Relaxed crystal structures

Hf2Pt3 (I4/mmm), relaxed in r2SCAN:
{"group": "I4/mmm", "cell": {"a": 3.463, "c": 14.693}, "sites": [["Hf", "4e", 0, 0, 0.3891], ["Pt", "2a", 0, 0, 0], ["Pt", "4e", 0, 0, 0.1945]]}

HfRuSi (Ima2), relaxed in r2SCAN:
{"group": "Ima2", "cell": {"a": 7.336, "b": 11.441, "c": 6.638}, "sites": [["Hf", "4b", 0.25, 0.003, 0], ["Hf", "4b", 0.25, 0.2193, 0.3576], ["Hf", "4b", 0.25, 0.6973, 0.8804], ["Ru", "4a", 0, 0, 0.3354], ["Ru", "8c", 0.0263, 0.6237, 0.2051], ["Si", "4b", 0.25, 0.0236, 0.5889], ["Si", "8c", 0.0057, 0.6675, 0.5795]]}

Hf3Al (Cmcm), relaxed in r2SCAN:
{"group": "Cmcm", "cell": {"a": 3.241, "b": 11.034, "c": 9.312}, "sites": [["Hf", "4c", 0, 0.0411, 0.25], ["Hf", "8f", 0, 0.3668, 0.0268], ["Al", "4c", 0, 0.7623, 0.25]]}
